Relaxed point defects in GeO2 (Pbcn)

Each is one defect in a periodic cell, named by the atoms that it adds and removes. Nearby atoms may have rearranged, and its site needn't be the most stable one. Unless it was free, the lattice is the bulk crystal's, which may come from another functional.

Ge in place of one O atom (Ge33O63, charge +3, atomic moments summing to 0.8 μB), loosely relaxed in r2SCAN:
96
Lattice="8.6462 5.3183 0 8.6462 -5.3183 0 0 5.3183 -9.6083" pbc="T T T"
Ge 6.5 2.634 -9.602
O 9.594 1.399 -8.821
O 5.525 4.072 -8.828
O 9.853 4.061 -8.827
O 14.173 4.052 -8.814
O 5.285 6.706 -8.846
O 9.591 6.726 -8.839
O 13.934 6.715 -8.826
O 9.871 9.373 -8.839
O 3.175 2.806 -8.057
O 7.696 0.126 -7.995
O 7.464 2.845 -8.029
O 11.816 2.817 -8.007
O 3.32 5.482 -8.006
O 7.642 5.484 -8.022
O 11.98 5.486 -8.019
O 7.458 8.125 -8
Ge 8.558 1.627 -7.279
Ge 13.035 1.611 -7.286
Ge 2.199 4.182 -7.263
Ge 4.339 1.622 -7.244
Ge 6.474 4.278 -7.234
Ge 10.789 4.293 -7.249
Ge 15.127 4.256 -7.236
Ge 8.653 6.919 -7.236
O 9.815 2.75 -6.486
O 9.749 0.207 -6.378
O 5.494 2.848 -6.413
O 14.069 2.824 -6.377
O 5.293 5.51 -6.398
O 9.625 5.467 -6.4
O 14.048 5.537 -6.446
O 9.814 8.145 -6.421
O 11.861 4.243 -5.7
O 7.41 -1.265 -5.623
O 7.723 1.393 -5.614
O 3.426 1.466 -5.61
Ge 10.918 1.505 -5.574
O 3.101 4.091 -5.604
O 7.419 4.09 -5.622
O 7.668 6.756 -5.635
Ge 4.469 0.094 -4.865
Ge 8.548 -0.071 -4.764
Ge 2.155 2.638 -4.809
Ge 15.113 2.638 -4.805
Ge 6.525 2.65 -4.831
Ge 4.418 5.193 -4.785
Ge 8.555 5.374 -4.815
Ge 11.128 3.525 -4.232
O 9.55 -1.481 -4.022
O 9.882 1.101 -4.05
O 14.136 1.225 -4.025
O 5.569 1.251 -3.996
O 5.298 3.83 -3.984
O 9.443 3.93 -4.008
O 13.903 3.901 -4.018
O 9.855 6.525 -4.03
O 11.885 5.019 -3.292
O 7.599 -0.218 -3.189
O 11.979 -0.223 -3.225
O 3.162 2.427 -3.208
O 7.507 2.451 -3.224
O 16.097 2.45 -3.214
O 7.589 5.13 -3.209
O 11.951 2.438 -3.058
Ge 8.623 -1.658 -2.397
Ge 10.801 0.97 -2.4
Ge 15.116 1.009 -2.385
Ge 2.106 1.055 -2.394
Ge 6.512 1.056 -2.386
Ge 4.315 3.654 -2.377
Ge 8.566 3.691 -2.367
Ge 13.125 3.686 -2.313
O 9.824 2.479 -1.675
O 9.79 -2.852 -1.598
O 9.624 -0.206 -1.619
O 13.951 -0.199 -1.601
O 5.3 -0.138 -1.619
O 14.175 2.444 -1.567
O 5.502 2.472 -1.598
O 9.629 5.116 -1.623
O 7.442 -4.109 -0.79
O 3.389 -1.431 -0.812
O 7.682 -1.434 -0.802
O 12.011 -1.449 -0.793
O 3.094 1.212 -0.814
O 7.448 1.237 -0.8
O 11.741 1.2 -0.807
O 7.689 3.886 -0.773
Ge 10.802 2.63 -0.051
Ge 10.799 -2.678 -0.007
Ge 4.3 -0.02 -0.005
Ge 8.637 -0.019 -0.013
Ge 12.965 -0.019 -0.004
Ge 6.49 2.647 -0.002
Ge 8.664 5.307 -0.013

Ge in place of one O atom (Ge33O63, charge +1, atomic moments summing to 0.8 μB), loosely relaxed in r2SCAN:
96
Lattice="8.6462 5.3183 0 8.6462 -5.3183 0 0 5.3183 -9.6083" pbc="T T T"
Ge 6.51 2.641 -9.594
Ge 4.307 5.312 -9.6
Ge 6.477 7.97 -9.597
O 9.601 1.408 -8.838
O 5.538 4.077 -8.831
O 9.844 4.083 -8.85
O 14.197 4.081 -8.811
O 5.261 6.731 -8.82
O 9.586 6.732 -8.834
O 13.942 6.724 -8.824
O 9.857 9.365 -8.831
O 3.168 2.796 -8.052
O 11.83 2.892 -8.102
O 7.715 0.137 -7.98
O 7.473 2.846 -8.022
O 3.307 5.439 -8.045
O 7.638 5.491 -8.025
O 11.989 5.5 -8.026
O 7.469 8.134 -8.005
Ge 8.605 1.643 -7.259
Ge 2.193 4.182 -7.252
Ge 10.798 4.285 -7.263
Ge 4.343 1.62 -7.238
Ge 12.959 1.622 -7.238
Ge 6.467 4.293 -7.222
Ge 15.142 4.263 -7.214
Ge 8.646 6.917 -7.232
O 9.84 2.771 -6.535
O 5.419 0.234 -6.434
O 9.793 0.232 -6.365
O 5.505 2.842 -6.42
O 14.118 2.848 -6.379
O 5.326 5.502 -6.41
O 9.624 5.471 -6.412
O 9.795 8.136 -6.426
O 11.863 4.317 -5.723
O 7.444 -1.243 -5.607
O 7.737 1.414 -5.605
O 3.436 1.477 -5.609
Ge 11.091 1.52 -5.555
O 3.098 4.014 -5.627
O 7.443 4.082 -5.622
O 7.685 6.751 -5.618
Ge 4.449 0.093 -4.857
Ge 8.598 -0.035 -4.759
Ge 2.156 2.634 -4.812
Ge 15.13 2.649 -4.801
Ge 6.514 2.672 -4.826
Ge 4.33 5.268 -4.794
Ge 8.585 5.353 -4.813
Ge 11.15 3.381 -4.325
O 9.556 -1.487 -4.019
O 9.883 1.08 -4.006
O 14.175 1.248 -4.004
O 5.567 1.26 -3.996
O 5.277 3.871 -4.008
O 9.494 3.944 -3.989
O 13.906 3.904 -4.013
O 9.864 6.524 -4.03
O 11.895 5.001 -3.295
O 11.951 -0.262 -3.156
O 7.602 -0.207 -3.19
O 3.175 2.414 -3.213
O 7.504 2.47 -3.218
O 16.122 2.466 -3.205
O 7.607 5.139 -3.202
O 11.951 2.445 -2.959
Ge 8.635 -1.644 -2.397
Ge 2.136 1.035 -2.408
Ge 10.808 0.972 -2.388
Ge 15.125 1.028 -2.389
Ge 6.515 1.065 -2.39
Ge 4.322 3.669 -2.395
Ge 8.594 3.701 -2.373
Ge 13.106 3.701 -2.307
O 9.802 -2.851 -1.615
O 9.615 -0.198 -1.605
O 13.967 -0.181 -1.598
O 5.304 -0.126 -1.614
O 5.506 2.486 -1.599
O 9.809 2.476 -1.646
O 14.191 2.471 -1.558
O 9.641 5.123 -1.611
O 7.452 -4.103 -0.786
O 3.391 -1.418 -0.791
O 7.684 -1.428 -0.802
O 12.025 -1.438 -0.808
O 3.106 1.22 -0.826
O 7.436 1.243 -0.793
O 11.731 1.195 -0.777
O 7.692 3.891 -0.778
Ge 10.803 -2.661 -0.03
Ge 0.021 -0.009 -0.003
Ge 8.636 -0.01 -0.01
Ge 12.971 -0.015 -0.005
Ge 10.805 2.636 -0.043
